Relaxed point defects in PtMg2O4 (Imma)

Each is one defect in a periodic cell, named by the atoms that it adds and removes. Nearby atoms may have rearranged, and its site needn't be the most stable one. Unless it was free, the lattice is the bulk crystal's, which may come from another functional.

One interstitial Pt atom (Mg24O48Pt13, charge +3, atomic moments summing to 0.9 μB), loosely relaxed in r2SCAN:
85
Lattice="5.9355 0 -8.5179 5.9355 0 8.5179 2.9678 -9.1915 4.2589" pbc="T T T"
O 5.958 -0.153 -6.484
Mg 7.418 -1.563 -6.388
O 7.572 -1.554 -4.305
O 4.336 -1.505 -4.287
Pt 8.902 -0.006 -4.258
O 7.656 -4.6 -4.114
Mg 5.957 -1.494 -3.056
O 8.905 -6.039 -2.216
O 8.905 -3.162 -2.216
O 5.907 -6.02 -2.082
Mg 7.446 -4.601 -2.109
Mg 10.386 -4.6 -2.129
O 5.907 -3.181 -2.083
Mg 8.913 -7.685 -1.191
Mg 2.943 -1.494 -1.202
Mg 8.912 -1.516 -1.191
Pt 5.885 -6.149 -0.085
O 7.169 -4.6 -0.123
O 10.509 -4.6 -0.108
Pt 5.885 -3.052 -0.085
O 7.25 -7.643 0
Pt 11.83 -6.142 -0.049
O 4.533 -4.601 0.023
Pt 11.831 -3.059 -0.049
O 1.327 -1.553 0.047
O 7.249 -1.558 -0.001
O 4.564 -1.505 0.029
Pt 5.934 -0.005 0
Pt 11.87 -0.003 0.001
O 10.513 -7.678 0.059
O 10.512 -1.523 0.058
Mg 2.735 -4.601 0.988
Mg 10.102 -4.601 1.791
O 5.93 -9.023 2.03
O 11.894 -9.048 2.034
O 6.006 -6.109 1.975
O 11.725 -6.101 2.037
O 6.005 -3.092 1.975
O 11.725 -3.1 2.038
O 5.93 -0.178 2.03
Mg 4.416 -7.718 2.111
Mg 7.418 -7.697 2.13
Mg 10.42 -7.718 2.149
Mg 13.354 -7.638 2.13
Pt 7.418 -4.6 2.13
Mg 4.416 -1.482 2.111
Mg 7.418 -1.504 2.13
Mg 10.42 -1.482 2.149
O 8.906 -9.023 2.229
O 3.112 -6.101 2.223
O 3.112 -3.1 2.223
O 2.942 -0.153 2.226
O 8.906 -0.178 2.229
O 8.831 -6.109 2.284
O 8.831 -3.092 2.284
Mg 4.735 -4.6 2.471
Mg 12.104 -4.601 3.271
O 4.326 -7.678 4.201
O 10.272 -7.696 4.231
O 13.508 -7.647 4.213
O 10.304 -4.6 4.235
O 4.326 -1.522 4.201
O 7.587 -7.643 4.261
Pt 3.006 -6.145 4.311
Pt 8.952 -6.148 4.344
Pt 3.006 -3.055 4.31
Pt 8.951 -3.053 4.344
O 7.588 -1.557 4.261
Pt 8.902 -0.004 4.259
O 4.326 -4.6 4.369
O 7.667 -4.601 4.382
Mg 5.924 -7.685 5.452
Mg 11.893 -7.707 5.461
Mg 5.925 -1.516 5.452
O 8.929 -6.02 6.342
O 8.929 -3.181 6.342
Mg 7.391 -4.601 6.369
Mg 10.386 -4.601 6.389
O 5.931 -6.039 6.476
O 5.931 -3.162 6.476
Mg 8.879 -7.707 7.316
O 7.182 -4.601 8.374
O 10.499 -7.696 8.546
O 7.262 -7.647 8.565
O 8.878 -9.048 10.744

One interstitial Pt atom (Mg24O48Pt13, charge +1, atomic moments summing to 0.9 μB), loosely relaxed in r2SCAN:
85
Lattice="5.9355 0 -8.5179 5.9355 0 8.5179 2.9678 -9.1915 4.2589" pbc="T T T"
O 5.885 -0.136 -6.458
Mg 7.356 -1.518 -6.363
O 4.226 -1.555 -4.319
O 7.542 -1.558 -4.28
Pt 8.912 -6.134 -4.236
O 7.595 -4.605 -4.232
Pt 8.914 -3.078 -4.241
Pt 8.878 -0.022 -4.236
Mg 5.866 -1.501 -3.122
Mg 7.373 -4.587 -2.267
O 8.908 -6.014 -2.229
O 5.882 -3.154 -2.15
O 8.92 -3.193 -2.238
O 5.908 -6.028 -2.132
Mg 10.38 -4.607 -2.08
Mg 8.865 -7.645 -1.167
Mg 8.859 -1.568 -1.177
Mg 2.895 -1.512 -1.224
O 4.569 -4.596 -0.258
O 7.092 -4.48 -0.331
Pt 5.841 -6.147 -0.126
Pt 5.817 -3.014 -0.136
O 7.195 -7.686 0.003
Pt 11.88 -6.154 0.018
O 10.512 -1.554 0.032
O 4.469 -1.481 0.017
O 7.194 -1.526 -0.005
Pt 5.857 -0.001 -0.003
Pt 11.841 -0.003 0.017
O 10.515 -7.664 0.054
O 10.599 -4.603 0.051
O 1.335 -1.495 0.064
Mg 3.322 -4.611 1.124
Pt 8.151 -5.028 1.177
O 5.782 -2.986 1.931
O 5.85 -9.075 1.991
O 5.759 -6.26 1.959
O 5.867 -0.161 2.016
O 11.85 -9.085 2.067
Mg 4.369 -7.684 2.101
Mg 7.317 -7.699 2.138
O 11.803 -6.141 2.073
O 11.794 -3.067 2.071
Mg 7.333 -1.603 2.092
Mg 4.376 -1.544 2.108
Mg 10.339 -1.525 2.125
O 8.831 -9.055 2.208
Mg 10.381 -7.746 2.174
Mg 13.3 -7.689 2.158
O 2.801 -6.139 2.222
Mg 10.398 -4.582 2.216
O 2.793 -3.081 2.219
O 8.893 -3.075 2.239
O 8.826 -0.199 2.188
O 2.915 -0.159 2.26
O 9.018 -6.304 2.406
Mg 13.059 -4.604 2.394
Mg 5.992 -4.615 3.015
O 4.291 -7.679 4.223
O 13.477 -7.653 4.242
O 7.465 -1.561 4.202
O 4.295 -1.538 4.219
Pt 8.821 -0.033 4.225
O 7.474 -7.675 4.26
O 10.191 -7.691 4.277
O 4.333 -4.606 4.287
O 10.146 -4.615 4.255
Pt 8.814 -3.088 4.283
Pt 8.841 -6.161 4.376
O 7.489 -4.63 4.373
Mg 11.836 -7.714 5.44
Mg 5.878 -7.685 5.5
Mg 5.89 -1.536 5.482
Mg 10.366 -4.591 6.262
O 8.855 -3.18 6.305
O 8.857 -6.004 6.391
O 5.935 -6.026 6.525
Mg 7.407 -4.603 6.461
O 5.941 -3.188 6.521
Mg 8.839 -7.708 7.307
O 10.456 -7.691 8.514
Pt 5.948 -3.057 8.528
O 7.269 -7.711 8.587
O 7.308 -4.605 8.656
O 8.854 -9.06 10.764

O in place of one Mg atom (Mg23O49Pt12, charge +2), loosely relaxed in r2SCAN:
84
Lattice="5.9355 0 -8.5179 5.9355 0 8.5179 2.9678 -9.1915 4.2589" pbc="T T T"
O 5.957 -0.122 -6.485
O 4.309 -1.53 -4.284
O 7.594 -1.523 -4.274
O 7.576 -4.587 -4.231
Mg 5.954 -1.587 -3.088
O 8.923 -6.004 -2.226
O 8.917 -3.204 -2.231
Mg 4.46 -4.594 -2.141
Mg 7.428 -4.597 -2.129
O 5.941 -6.015 -2.029
O 5.944 -3.205 -2.035
Mg 8.763 -7.659 -1.269
Mg 8.903 -1.571 -1.19
Mg 2.98 -1.542 -1.223
O 7.269 -7.662 0.035
Pt 5.927 -6.126 -0.005
O 4.591 -4.6 -0.03
O 7.277 -4.602 -0.025
O 10.564 -4.603 -0.016
Pt 5.935 -3.072 -0.008
O 1.357 -1.524 0.016
O 4.596 -1.538 0.024
O 7.273 -1.528 0.007
O 10.542 -1.539 0.027
Pt 0.006 -0.008 0.003
O 10.542 -7.655 0.201
Mg 2.978 -4.592 1.219
Mg 8.924 -4.545 1.169
O 10.186 -7.66 1.579
O 11.998 -9.158 1.977
O 5.908 -9.075 2.014
O 5.912 -6.248 2.014
O 12.012 -6.151 1.975
O 5.944 -2.935 2.017
O 11.886 -2.921 2.026
O 5.938 -0.121 1.974
Mg 4.432 -7.661 2.121
Mg 7.397 -7.664 2.115
Mg 1.5 -1.531 2.128
Mg 4.453 -1.548 2.104
Mg 7.429 -1.538 2.118
Mg 10.397 -1.531 2.129
Mg 13.317 -7.658 2.166
O 2.975 -2.935 2.229
O 8.913 -2.927 2.223
O 2.976 -0.101 2.247
O 8.91 -0.116 2.229
O 8.711 -9.19 2.295
O 2.953 -6.246 2.25
O 8.721 -6.142 2.289
Mg 5.946 -4.589 3.036
Mg 11.873 -4.553 3.069
Pt 8.903 -9.188 4.234
O 4.308 -7.66 4.23
O 7.553 -7.661 4.219
Pt 8.906 -6.137 4.23
Pt 8.902 -3.059 4.25
O 4.336 -1.53 4.201
O 7.558 -1.531 4.228
O 10.176 -7.664 4.342
O 13.503 -7.659 4.259
Pt 2.974 -6.12 4.263
O 4.323 -4.602 4.276
O 7.566 -4.596 4.279
O 10.242 -4.603 4.263
Pt 2.987 -3.069 4.256
Pt 3.028 -0.021 4.266
Pt 8.895 -0.006 4.254
Mg 5.936 -7.66 5.445
Mg 11.856 -7.661 5.447
Mg 5.948 -1.536 5.478
O 8.904 -6.01 6.229
O 8.913 -3.195 6.274
Mg 4.467 -4.596 6.387
Mg 7.42 -4.581 6.359
O 5.941 -6.028 6.505
O 5.944 -3.193 6.486
Mg 8.916 -7.66 7.278
O 7.323 -7.659 8.545
O 10.52 -7.661 8.529
Pt 5.998 -6.104 8.524
O 7.306 -4.594 8.456
Pt 5.956 -3.055 8.513
O 8.883 -9.073 10.767

O in place of one Mg atom (Mg23O49Pt12, charge -2), loosely relaxed in r2SCAN:
84
Lattice="5.9355 0 -8.5179 5.9355 0 8.5179 2.9678 -9.1915 4.2589" pbc="T T T"
O 5.933 -0.139 -6.551
Mg 7.409 -1.563 -6.388
O 7.546 -4.539 -4.301
O 4.29 -1.56 -4.282
O 7.574 -1.526 -4.273
Mg 5.918 -1.505 -3.096
O 8.904 -5.676 -2.428
Mg 7.177 -7.745 -2.174
Mg 7.35 -4.459 -2.157
O 8.916 -3.116 -2.248
O 5.88 -3.159 -2.067
O 6.05 -6.026 -2.013
O 8.906 -6.842 -1.578
Mg 2.978 -1.571 -1.209
Mg 8.896 -1.492 -1.163
O 4.57 -4.592 -0.063
O 7.158 -7.728 0.025
O 10.647 -7.71 0.027
Pt 5.913 -6.151 0.004
O 7.265 -4.604 -0.047
O 10.545 -4.601 -0.036
Pt 5.918 -3.069 -0.017
O 1.354 -1.552 0.013
O 4.568 -1.567 0.013
O 7.287 -1.573 0.016
O 10.538 -1.56 0.015
Mg 8.896 -4.647 1.148
Mg 2.98 -4.603 1.169
O 5.905 -6.273 2.041
O 11.902 -6.268 2.046
O 5.931 -2.956 2
O 11.877 -2.974 2.031
O 5.941 -0.161 2.001
O 5.897 -9.102 2.062
O 11.909 -9.064 2.068
Mg 4.463 -7.683 2.144
Mg 7.407 -7.685 2.116
Mg 10.393 -7.673 2.118
Mg 13.354 -7.671 2.148
O 2.973 -6.284 2.149
Mg 10.392 -1.589 2.131
Mg 4.44 -1.498 2.09
Mg 7.438 -1.524 2.093
O 8.904 -9.076 2.189
O 8.9 -6.272 2.184
O 8.902 -2.988 2.195
O 2.972 -2.948 2.199
O 8.963 -0.154 2.267
O 2.914 -0.136 2.28
Mg 5.971 -4.612 3.028
Mg 11.838 -4.632 3.058
Pt 2.971 -6.074 4.149
Pt 8.898 -9.186 4.22
O 7.6 -7.68 4.169
O 10.203 -7.681 4.17
Pt 8.899 -6.175 4.217
O 4.333 -4.547 4.21
Pt 8.89 -3.105 4.243
Pt 2.983 -3.043 4.224
O 4.37 -1.576 4.207
O 7.515 -1.612 4.198
O 4.271 -7.637 4.264
O 13.542 -7.639 4.266
O 7.539 -4.606 4.271
O 10.26 -4.6 4.276
Pt 3.029 -0.019 4.296
Pt 8.844 -0.049 4.288
Mg 5.956 -1.532 5.44
Mg 4.699 -7.734 6.341
O 8.905 -6.023 6.261
Mg 10.4 -4.67 6.349
O 8.893 -3.228 6.271
Mg 7.41 -4.678 6.352
Mg 4.524 -4.466 6.365
O 5.826 -6.023 6.512
O 5.994 -3.167 6.484
Mg 8.911 -7.688 7.218
Pt 5.964 -6.142 8.53
O 7.307 -4.586 8.468
Pt 5.957 -3.076 8.514
Pt 5.94 -0.007 8.477
O 7.332 -7.667 8.554
O 10.485 -7.681 8.551
O 8.905 -9.067 10.7

O in place of one Mg atom (Mg23O49Pt12, charge -4), loosely relaxed in r2SCAN:
84
Lattice="5.9355 0 -8.5179 5.9355 0 8.5179 2.9678 -9.1915 4.2589" pbc="T T T"
O 5.836 -0.194 -6.572
Mg 7.365 -1.482 -6.368
O 4.292 -1.604 -4.328
O 7.543 -1.398 -4.258
Pt 8.818 -2.971 -4.247
O 7.108 -3.982 -4.105
Mg 5.919 -1.585 -3.114
O 8.827 -5.634 -2.481
Mg 7.365 -7.774 -2.185
Mg 7.301 -4.437 -2.184
O 8.863 -3.058 -2.204
O 6.008 -6.04 -1.995
O 5.794 -3.144 -1.954
O 8.877 -6.671 -1.437
Mg 2.939 -1.531 -1.181
Mg 8.867 -1.45 -1.146
O 10.501 -4.637 -0.07
O 7.171 -7.732 0.001
Pt 5.911 -6.16 0.015
O 4.548 -4.602 -0.01
O 7.221 -4.585 -0.038
Pt 5.872 -3.065 0.038
Pt 11.841 -3.102 -0.018
O 1.359 -1.672 0.028
O 10.458 -1.595 0.007
O 7.229 -1.54 0.038
Pt 5.883 -0.007 -0.005
O 10.643 -7.686 0.115
O 4.515 -1.56 0.08
Mg 8.872 -4.707 1.1
Mg 2.927 -4.587 1.227
O 5.965 -9.141 1.979
O 11.904 -6.239 2.038
O 11.832 -2.988 1.986
O 5.912 -0.141 2.032
O 11.921 -9.024 2.089
Mg 7.412 -7.714 2.094
Mg 10.401 -7.676 2.146
O 3.038 -6.301 2.083
O 5.947 -6.282 2.068
O 5.925 -2.948 2.064
Mg 10.35 -1.614 2.076
Mg 7.425 -1.52 2.105
O 8.892 -9.12 2.219
Mg 4.49 -7.718 2.191
O 8.878 -6.296 2.216
O 8.863 -3.033 2.18
O 2.901 -2.917 2.232
Mg 4.431 -1.548 2.166
O 8.946 -0.149 2.215
O 2.989 -0.138 2.303
Mg 5.886 -4.611 3.064
Mg 11.837 -4.595 3.079
O 4.688 -8.235 4.116
Pt 3.024 -6.068 4.113
O 7.498 -7.684 4.234
O 10.147 -7.688 4.196
O 13.665 -7.694 4.243
Pt 8.852 -6.18 4.245
O 4.273 -4.451 4.215
Pt 8.871 -3.119 4.23
O 4.392 -1.563 4.211
O 7.518 -1.619 4.182
Pt 8.871 -0.067 4.242
O 10.201 -4.654 4.279
O 7.498 -4.613 4.289
Mg 5.939 -1.562 5.426
Mg 5.803 -7.697 5.549
O 8.873 -6.023 6.285
Mg 4.46 -4.505 6.334
O 8.882 -3.206 6.266
Mg 10.386 -4.672 6.373
Mg 7.409 -4.613 6.383
O 5.91 -5.987 6.475
O 5.95 -3.194 6.458
Mg 8.972 -7.677 7.289
Pt 5.948 -6.146 8.521
O 7.303 -4.577 8.463
Pt 5.999 -0.092 8.464
Pt 6 -9.17 8.571
O 10.52 -7.704 8.567
O 7.356 -7.635 8.558
O 8.943 -9.111 10.669
Mg 7.476 -7.653 10.697

O in place of one Mg atom (Mg23O49Pt12, charge +1, atomic moments summing to 2.7 μB), loosely relaxed in r2SCAN:
84
Lattice="5.9355 0 -8.5179 5.9355 0 8.5179 2.9678 -9.1915 4.2589" pbc="T T T"
O 5.95 -0.128 -6.474
O 4.296 -1.517 -4.279
O 7.625 -1.52 -4.257
Pt 8.913 -9.189 -4.238
Pt 8.914 -6.132 -4.239
O 7.577 -4.595 -4.218
Mg 5.97 -1.536 -3.099
O 8.917 -6.001 -2.216
O 8.928 -3.214 -2.2
Mg 4.47 -4.572 -2.131
Mg 7.428 -4.596 -2.119
O 5.929 -6.006 -2.024
O 5.954 -3.176 -2.039
Mg 8.68 -7.66 -1.261
Mg 8.916 -1.563 -1.185
Mg 2.988 -1.536 -1.198
O 10.754 -7.66 -0.252
O 7.153 -7.66 0.028
Pt 5.885 -6.118 0.005
O 4.576 -4.559 -0.026
O 7.264 -4.612 -0.02
O 10.593 -4.608 0.003
Pt 5.942 -3.062 -0.001
O 1.364 -1.514 0.039
O 7.285 -1.519 0.02
O 10.544 -1.534 0.041
O 4.602 -1.531 0.052
O 9.562 -7.662 0.524
Mg 2.993 -4.588 1.248
Mg 8.937 -4.592 1.16
O 12.018 -9.158 1.987
O 5.911 -9.076 2.032
O 5.91 -6.244 2.032
O 12.019 -6.165 1.988
O 5.952 -2.949 2.026
O 5.955 -0.129 2.003
Mg 4.436 -7.661 2.144
Mg 7.408 -7.66 2.111
O 11.896 -2.915 2.059
Mg 4.475 -1.565 2.142
Mg 7.438 -1.557 2.127
Mg 10.396 -1.533 2.14
Mg 13.329 -7.664 2.177
O 8.922 -2.953 2.22
Mg 1.512 -1.518 2.152
O 8.897 -0.122 2.235
O 8.701 -9.19 2.35
O 2.968 -6.251 2.258
O 8.7 -6.13 2.349
O 2.987 -2.938 2.26
O 3.032 -0.132 2.254
Mg 5.956 -4.592 3.061
Mg 11.883 -4.564 3.075
O 7.543 -1.57 4.232
Pt 8.911 -9.182 4.266
O 4.322 -7.66 4.252
O 7.549 -7.66 4.257
O 13.496 -7.66 4.273
Pt 8.911 -6.138 4.265
O 4.331 -4.614 4.298
O 7.57 -4.598 4.311
O 10.252 -4.609 4.279
Pt 2.997 -3.08 4.285
Pt 8.909 -3.067 4.258
O 4.365 -1.576 4.254
Pt 3.077 -0.025 4.282
Pt 8.852 -0.012 4.264
O 10.184 -7.66 4.352
Mg 5.918 -7.66 5.5
Mg 11.851 -7.66 5.46
Mg 5.961 -1.541 5.507
O 8.923 -6 6.262
O 8.92 -3.18 6.285
Mg 4.479 -4.611 6.412
Mg 7.443 -4.564 6.401
O 6 -5.998 6.516
O 5.954 -3.191 6.519
Mg 8.92 -7.66 7.289
Pt 6.044 -6.103 8.544
O 7.332 -4.552 8.513
Pt 5.965 -3.048 8.543
O 7.369 -7.66 8.566
O 10.483 -7.66 8.555
O 8.906 -9.07 10.776

O in place of one Mg atom (Mg23O49Pt12, charge -3, atomic moments summing to 0.9 μB), loosely relaxed in r2SCAN:
84
Lattice="5.9355 0 -8.5179 5.9355 0 8.5179 2.9678 -9.1915 4.2589" pbc="T T T"
O 5.812 -0.191 -6.562
Mg 7.361 -1.483 -6.368
Pt 8.874 -2.997 -4.268
O 4.278 -1.587 -4.297
O 7.538 -1.466 -4.271
O 7.389 -4.339 -4.217
Mg 5.904 -1.514 -3.098
O 8.899 -5.665 -2.425
Mg 7.318 -7.792 -2.152
Mg 7.348 -4.468 -2.176
O 8.9 -3.084 -2.225
O 6.034 -6.048 -1.996
O 5.857 -3.155 -2.039
O 8.861 -6.72 -1.44
Mg 2.947 -1.582 -1.2
Mg 8.883 -1.469 -1.162
O 7.242 -4.592 -0.051
O 10.529 -4.617 -0.056
O 7.147 -7.74 0.035
Pt 5.909 -6.147 0.015
O 4.56 -4.592 -0.044
Pt 5.897 -3.071 -0.009
Pt 11.869 -3.089 0
O 1.365 -1.608 0.035
O 4.532 -1.572 0.041
O 10.49 -1.59 0.011
O 7.239 -1.531 0.016
Pt 5.881 -0.002 -0.007
O 10.635 -7.684 0.108
Mg 8.886 -4.694 1.11
Mg 2.949 -4.591 1.208
O 11.881 -6.252 2.033
O 11.845 -2.98 2.022
O 5.92 -2.948 2.008
O 5.911 -0.148 2.025
O 5.914 -9.123 2.054
O 11.891 -9.047 2.06
Mg 7.383 -7.695 2.115
Mg 10.38 -7.669 2.138
O 2.981 -6.286 2.125
O 5.91 -6.272 2.066
Mg 10.347 -1.616 2.102
Mg 4.429 -1.541 2.133
Mg 7.419 -1.522 2.104
O 8.869 -9.085 2.224
Mg 4.447 -7.697 2.155
Mg 13.368 -7.662 2.176
O 8.859 -6.284 2.22
O 8.861 -3.022 2.184
O 2.926 -2.925 2.221
O 8.932 -0.155 2.271
O 2.968 -0.138 2.264
Mg 5.923 -4.592 3.04
Mg 11.844 -4.615 3.068
O 4.43 -7.886 4.179
O 7.492 -7.681 4.244
O 10.146 -7.685 4.195
Pt 8.852 -6.174 4.248
Pt 3.002 -6.077 4.158
O 4.325 -4.462 4.227
Pt 8.875 -3.118 4.232
O 4.371 -1.553 4.201
O 7.504 -1.632 4.198
O 13.582 -7.708 4.268
O 10.214 -4.651 4.269
O 7.506 -4.607 4.29
Pt 8.841 -0.071 4.287
Mg 5.923 -1.546 5.436
Mg 5.81 -7.679 5.538
O 8.891 -6.028 6.285
Mg 4.508 -4.487 6.346
O 8.909 -3.227 6.26
Mg 10.41 -4.683 6.356
Mg 7.43 -4.619 6.39
O 5.925 -5.98 6.477
O 5.986 -3.17 6.486
Mg 8.963 -7.684 7.28
Pt 5.978 -9.179 8.549
O 7.329 -7.656 8.548
Pt 5.956 -6.146 8.519
O 7.312 -4.573 8.472
Pt 5.952 -0.065 8.48
O 10.505 -7.691 8.573
O 8.909 -9.09 10.685

O in place of one Pt atom (Mg24O49Pt11, charge -2, atomic moments summing to 1.8 μB), loosely relaxed in r2SCAN:
84
Lattice="5.9355 0 -8.5179 5.9355 0 8.5179 2.9678 -9.1915 4.2589" pbc="T T T"
O 5.968 -0.282 -5.954
O 4.31 -1.567 -4.304
O 7.568 -1.553 -4.314
O 7.537 -4.562 -4.247
Mg 5.947 -1.524 -3.091
O 8.772 -8.701 -2.853
O 8.892 -3.166 -2.257
O 8.901 -5.933 -2.239
Mg 7.418 -4.571 -2.163
O 5.928 -3.174 -2.051
O 5.94 -5.989 -2.04
Mg 8.906 -7.535 -1.188
Mg 2.922 -1.559 -1.218
Mg 8.959 -1.532 -1.216
O 10.499 -4.614 -0.062
O 7.285 -7.652 0.012
O 10.515 -7.651 0.005
Pt 5.948 -6.122 -0.014
O 4.597 -4.593 -0.042
O 7.294 -4.578 -0.043
Pt 5.94 -3.059 -0.017
O 1.472 -1.757 0.047
O 10.402 -1.765 0.048
O 4.59 -1.531 0.007
O 7.286 -1.529 0.007
Pt 5.938 -0.005 -0.018
Mg 2.96 -4.597 1.173
Mg 8.923 -4.589 1.174
O 5.966 -9.094 2.01
O 11.843 -9.08 2
O 5.942 -6.268 2.006
O 11.862 -6.263 1.983
O 11.875 -2.977 2.012
O 5.947 -2.945 2.019
Mg 1.534 -1.62 2.029
Mg 10.364 -1.608 2.03
O 5.944 -0.131 2.019
Mg 7.409 -7.665 2.12
Mg 10.401 -7.659 2.109
Mg 4.456 -1.532 2.111
Mg 7.433 -1.535 2.11
O 8.905 -9.065 2.209
Mg 4.406 -7.734 2.18
O 8.902 -6.253 2.209
O 2.977 -6.224 2.211
O 3.017 -2.966 2.216
O 8.877 -2.967 2.228
O 2.945 -0.131 2.19
O 8.94 -0.132 2.199
Mg 5.923 -4.623 3.036
Mg 11.895 -4.64 3.034
O 13.326 -7.364 4.138
O 7.557 -7.671 4.221
O 10.253 -7.671 4.219
O 4.417 -7.43 4.19
Pt 2.958 -6.121 4.236
Pt 8.904 -6.147 4.249
Pt 2.979 -3.072 4.24
Pt 8.905 -3.083 4.246
O 7.579 -1.55 4.207
O 4.308 -1.532 4.197
Pt 8.921 -0.015 4.239
O 4.348 -4.577 4.278
O 7.557 -4.618 4.273
O 10.256 -4.621 4.269
Mg 5.907 -7.642 5.438
Mg 11.91 -7.64 5.441
Mg 5.932 -1.519 5.451
O 8.913 -6.035 6.285
O 8.921 -3.216 6.27
Mg 4.458 -4.568 6.366
Mg 7.423 -4.603 6.384
Mg 10.393 -4.609 6.374
O 5.94 -5.99 6.458
O 5.951 -3.182 6.457
Mg 8.908 -7.689 7.356
Pt 5.926 -9.19 8.486
O 7.256 -7.653 8.504
O 10.572 -7.653 8.515
Pt 5.932 -6.131 8.485
O 7.308 -4.625 8.458
Pt 5.938 -3.061 8.491
O 8.903 -8.993 10.397
Mg 7.463 -7.72 10.672

O in place of one Pt atom (Mg24O49Pt11, charge -4), loosely relaxed in r2SCAN:
84
Lattice="5.9355 0 -8.5179 5.9355 0 8.5179 2.9678 -9.1915 4.2589" pbc="T T T"
O 5.931 -0.392 -5.36
O 7.541 -4.545 -4.243
O 4.199 -1.606 -4.249
O 7.664 -1.587 -4.24
Mg 5.941 -1.473 -3.213
O 8.894 -9.11 -2.569
O 8.898 -5.983 -2.237
Mg 7.428 -4.58 -2.185
O 8.915 -3.199 -2.245
O 5.929 -5.968 -2.075
O 5.929 -3.135 -2.09
Mg 8.918 -7.636 -1.242
Mg 2.919 -1.569 -1.23
Mg 8.96 -1.549 -1.223
O 4.591 -4.564 -0.07
O 7.295 -4.555 -0.068
O 10.479 -4.614 -0.07
O 7.26 -7.639 -0.015
O 10.539 -7.647 0.006
Pt 5.944 -6.112 -0.045
Pt 5.938 -3.039 -0.047
O 1.532 -1.8 0.047
O 10.358 -1.781 0.043
O 4.584 -1.522 -0.006
O 7.289 -1.521 -0.003
Pt 5.937 -0.004 -0.034
Mg 2.942 -4.527 1.163
Mg 8.929 -4.549 1.16
O 5.963 -9.092 2.008
O 11.856 -9.075 2.016
O 5.952 -6.263 1.959
O 11.859 -6.243 1.979
O 5.939 -2.959 1.995
O 11.867 -2.945 2.015
Mg 1.445 -1.463 2.014
Mg 10.427 -1.465 2.005
O 5.938 -0.134 2.004
Mg 7.405 -7.662 2.094
Mg 10.412 -7.651 2.101
Mg 4.438 -1.53 2.106
Mg 7.432 -1.534 2.101
O 8.907 -9.057 2.187
Mg 4.399 -7.712 2.175
O 2.983 -6.166 2.19
O 8.897 -6.239 2.191
O 2.987 -2.916 2.234
O 8.884 -2.934 2.231
O 2.979 -0.103 2.211
O 8.89 -0.105 2.204
Mg 5.904 -4.651 3.026
Mg 11.914 -4.616 3.031
O 4.478 -7.414 4.128
O 13.318 -7.381 4.125
O 7.554 -7.677 4.201
O 10.258 -7.674 4.205
Pt 8.9 -6.155 4.234
Pt 2.978 -6.128 4.221
Pt 8.856 -3.102 4.242
O 7.545 -1.555 4.208
O 4.347 -1.536 4.203
Pt 2.99 -0.004 4.249
Pt 8.887 -0.005 4.24
O 7.522 -4.668 4.257
O 4.388 -4.593 4.281
O 10.24 -4.62 4.252
Pt 3.02 -3.078 4.25
Mg 5.862 -7.646 5.41
Mg 11.948 -7.633 5.413
Mg 5.931 -1.511 5.485
O 8.911 -6.053 6.273
Mg 10.388 -4.596 6.35
O 8.897 -3.238 6.266
Mg 4.46 -4.601 6.362
Mg 7.411 -4.618 6.381
O 5.948 -3.2 6.448
O 5.944 -6.009 6.459
Mg 8.896 -7.706 7.379
O 7.318 -4.625 8.447
O 7.25 -7.622 8.507
O 10.568 -7.619 8.494
Pt 5.928 -6.115 8.486
Pt 5.938 -3.055 8.493
O 8.913 -8.943 10.267
Mg 7.485 -7.702 10.689

O in place of one Pt atom (Mg24O49Pt11, charge -6), loosely relaxed in r2SCAN:
84
Lattice="5.9355 0 -8.5179 5.9355 0 8.5179 2.9678 -9.1915 4.2589" pbc="T T T"
Mg 7.317 -1.426 -6.457
O 5.865 -0.217 -5.933
O 7.594 -1.532 -4.307
O 7.573 -4.522 -4.244
O 4.149 -1.676 -4.238
Pt 2.965 -0.02 -4.176
Mg 5.867 -1.457 -3.245
O 8.954 -5.956 -2.287
Mg 7.447 -4.574 -2.197
O 5.944 -3.139 -2.156
O 8.939 -3.132 -2.242
Mg 4.492 -4.643 -2.127
O 6.022 -6.035 -2.041
Mg 8.933 -7.601 -1.219
Mg 2.86 -1.531 -1.221
Mg 8.903 -1.463 -1.204
O 4.55 -4.557 -0.103
O 7.323 -4.408 -0.126
Pt 5.894 -3.01 -0.108
O 10.24 -0.467 -0.061
O 10.554 -7.632 0.015
Pt 6.071 -6.017 0.009
O 10.477 -4.644 -0.019
O 4.536 -1.487 -0.028
O 7.275 -1.536 0.012
Pt 5.954 -0.014 -0.002
Pt 11.862 -3.083 0.07
O 1.447 -1.736 0.086
O 7.784 -6.974 0.199
O 10.223 -1.972 0.242
Mg 8.838 -4.775 1.146
Mg 3 -4.528 1.179
O 11.875 -9.072 1.931
O 5.828 -2.932 1.877
O 11.911 -6.275 1.988
O 6.056 -6.08 2.044
O 5.919 -0.139 2.043
O 6.031 -9.013 2.134
Mg 10.453 -7.675 2.141
Mg 7.467 -7.599 2.093
O 11.848 -2.997 2.107
Mg 4.397 -1.497 2.067
O 8.957 -9.077 2.213
Mg 4.479 -7.673 2.164
O 3.016 -6.18 2.168
O 2.941 -2.894 2.226
Mg 7.383 -1.623 2.196
Mg 10.369 -1.5 2.235
O 2.955 -0.074 2.152
O 8.816 -3.129 2.251
O 8.794 -0.207 2.317
O 9.03 -6.275 2.383
Mg 11.914 -4.681 3.094
Mg 6.047 -4.419 3.13
O 4.465 -7.429 4.148
O 13.337 -7.267 4.114
O 7.081 -2.291 4.074
O 7.609 -7.673 4.25
Pt 3.02 -6.074 4.201
Pt 3 -3.027 4.24
O 4.314 -1.498 4.165
O 10.352 -7.755 4.273
O 4.418 -4.508 4.29
Pt 8.819 -3.223 4.273
Pt 9.004 -6.216 4.372
O 7.574 -4.82 4.386
O 10.349 -4.667 4.367
Mg 5.91 -7.6 5.386
Mg 5.931 -1.555 5.436
Mg 12.079 -7.827 5.455
O 8.893 -3.25 6.317
O 8.952 -6.099 6.425
Mg 4.471 -4.565 6.382
O 5.945 -5.983 6.478
Mg 7.444 -4.633 6.452
O 5.938 -3.177 6.563
Mg 9.044 -7.776 7.538
Pt 5.941 -9.164 8.453
O 7.265 -7.628 8.495
Pt 5.945 -6.124 8.507
O 7.313 -4.598 8.506
O 10.727 -7.537 8.599
O 8.99 -8.938 10.134
Mg 7.539 -7.756 10.699
